Relaxed crystal structures

Si2BP (I-42d), relaxed in HSEsol:
{"group": "I-42d", "cell": {"a": 4.936, "c": 9.81}, "sites": [["Si", "8d", 0.2008, 0.25, 0.125], ["B", "4a", 0, 0, 0], ["P", "4b", 0, 0, 0.5]]}

Si2Se (P2/c), relaxed in r2SCAN:
{"group": "P2/n", "cell": {"a": 3.865, "b": 7.536, "c": 4.862, "beta": 103.92}, "sites": [["Si", "4g", 0.0407, 0.1374, 0.8932], ["Se", "2e", 0.25, 0.3408, 0.25]]}
